Relaxed surfaces of CsZr2As3O12 (R-3c)

Miller indices refer to the conventional cell with roughly a = 9.0 Å, c = 25.8 Å. A slab's termination, or an adsorbate's site, needn't be the most stable one. Unless it was free, the lattice is the bulk crystal's, which may come from another functional.

A (01-12) slab (12 As, 4 Cs, 48 O and 8 Zr atoms), relaxed in r2SCAN+rVV10:
72
Lattice="8.8586 0 0 0 10.0382 0 0 0 29.6799" pbc="T T F"
O 7.991 7.792 8.024
O 5.354 3.015 8.103
Cs 4.473 5.762 8.292
As 5.809 2.64 9.616
As 7.513 7.646 9.557
O 5.887 8.152 9.836
O 5.76 0.986 10.032
O 7.398 3.119 10.006
O 7.472 5.988 10.066
O 2.974 0.767 10.308
O 1.45 5.841 10.258
O 1.243 2.915 10.51
O 3.274 7.844 10.477
Zr 4.559 9.499 10.543
Zr 8.738 4.483 10.554
O 4.859 3.493 10.763
O 8.381 8.486 10.766
As 2.007 1.676 11.342
As 2.402 6.702 11.351
O 0.93 0.629 12.099
O 3.439 5.608 12.098
O 8.614 4.717 12.525
O 4.713 9.695 12.513
O 2.876 2.43 12.578
O 1.566 7.511 12.561
Zr 4.398 3.852 12.69
Zr 8.852 8.9 12.66
O 6.015 5.082 13.219
O 7.266 0.078 13.257
O 5.645 2.246 13.297
O 7.623 7.276 13.302
As 7.567 5.624 13.533
As 5.704 0.596 13.551
O 3.609 4.245 14.601
O 0.784 9.266 14.592
Cs 0.017 2.232 14.82
Cs 4.446 7.228 14.86
O 5.213 0.194 15.088
O 8.038 5.215 15.079
As 3.137 3.836 16.147
As 1.275 8.864 16.129
O 3.194 2.184 16.378
O 1.216 7.214 16.383
O 2.837 9.382 16.423
O 1.585 4.378 16.461
Zr 4.423 0.56 17.02
Zr 8.828 5.608 16.99
O 5.995 1.949 17.119
O 7.306 7.03 17.102
O 4.185 4.743 17.155
O 0.284 9.803 17.167
O 7.868 3.852 17.582
O 5.36 8.831 17.581
As 6.832 2.758 18.329
As 6.436 7.784 18.338
O 3.952 0.974 18.914
O 0.43 5.967 18.917
Zr 4.309 4.977 19.126
Zr 0.13 9.999 19.137
O 7.703 1.616 19.203
O 5.672 6.545 19.17
O 5.879 3.619 19.422
O 7.403 8.693 19.372
O 3.043 3.472 19.614
O 1.331 8.474 19.648
O 2.969 6.341 19.674
O 1.457 1.308 19.844
As 3.084 1.814 20.123
As 1.38 6.82 20.064
Cs 0.044 3.698 21.388
O 0.925 6.445 21.577
O 3.562 1.668 21.656

A (01-12) slab (18 As, 6 Cs, 72 O and 12 Zr atoms), relaxed in r2SCAN+rVV10 with the first 42 atoms held:
108
Lattice="8.8586 0 0 0 10.0382 0 0 0 36.2813" pbc="T T F"
Cs 0 2.22 14.84
O 3.826 4.136 14.791
Cs 4.429 7.24 14.84
O 0.604 9.155 14.791
O 5.033 0.305 14.889
O 8.255 5.324 14.889
As 3.212 3.85 16.326
As 1.218 8.869 16.326
O 1.635 4.414 16.426
O 2.794 9.433 16.426
O 3.128 2.195 16.583
O 1.301 7.214 16.583
Zr 4.429 0.579 16.84
Zr 0 5.598 16.84
O 5.985 1.971 16.961
O 7.303 6.99 16.961
O 7.827 3.881 17.326
O 5.461 8.9 17.326
O 4.175 4.729 17.38
O 0.254 9.748 17.38
As 6.865 2.776 18.141
As 6.423 7.795 18.141
O 4.175 0.823 18.901
O 0.254 5.842 18.901
O 7.827 1.67 18.956
O 5.461 6.689 18.956
O 5.985 3.58 19.32
O 7.303 8.599 19.32
Zr 4.429 4.972 19.441
Zr 0 9.991 19.441
O 3.128 3.356 19.698
O 1.301 8.375 19.698
O 1.635 1.137 19.855
O 2.794 6.156 19.855
As 3.212 1.701 19.956
As 1.218 6.72 19.956
O 8.255 0.227 21.393
Cs 0 3.331 21.441
O 5.033 5.246 21.393
Cs 4.429 8.35 21.441
O 3.826 1.415 21.49
O 0.604 6.434 21.49
O 5.142 3.136 8.117
O 8.244 8.032 8.056
Cs 4.495 5.918 8.222
As 7.625 7.823 9.531
As 5.718 2.791 9.598
O 5.962 8.297 9.668
O 7.342 3.276 9.819
O 5.701 1.132 10.006
O 7.57 6.14 9.965
O 2.921 0.772 10.328
O 1.542 5.85 10.267
Zr 8.748 4.549 10.418
Zr 4.577 9.56 10.425
O 1.16 2.894 10.548
O 3.387 7.822 10.526
O 4.866 3.659 10.803
O 8.378 8.638 10.828
As 1.988 1.697 11.38
As 2.449 6.721 11.389
O 0.982 0.656 12.238
O 3.405 5.638 12.252
O 8.546 4.749 12.367
O 4.813 9.692 12.373
O 2.895 2.478 12.575
O 1.577 7.559 12.556
Zr 4.398 3.886 12.771
Zr 0.021 8.929 12.755
O 5.73 2.283 13.131
O 7.556 7.321 13.169
O 7.295 0.108 13.33
O 6.015 5.108 13.286
As 5.726 0.645 13.418
As 7.574 5.678 13.414
As 5.726 4.906 22.863
As 7.574 9.911 22.867
O 6.015 0.443 22.995
O 7.295 5.443 22.951
O 7.556 8.268 23.112
O 5.73 3.268 23.151
Zr 4.398 1.665 23.511
Zr 0.021 6.66 23.526
O 2.895 3.074 23.706
O 1.577 8.03 23.725
O 8.546 0.802 23.914
O 4.813 5.897 23.909
O 0.982 4.895 24.043
O 3.405 9.951 24.03
As 1.988 3.854 24.901
As 2.449 8.868 24.892
O 4.866 1.892 25.478
O 8.378 6.951 25.453
O 1.16 2.657 25.734
O 3.387 7.767 25.755
Zr 8.748 1.002 25.863
Zr 4.577 6.029 25.857
O 2.921 4.78 25.953
O 1.542 9.739 26.014
O 5.701 4.419 26.275
O 7.57 9.449 26.316
O 7.342 2.275 26.462
O 5.962 7.292 26.613
As 5.718 2.76 26.683
As 7.625 7.767 26.75
Cs 4.495 9.671 28.06
O 5.142 2.415 28.164
O 8.244 7.557 28.226
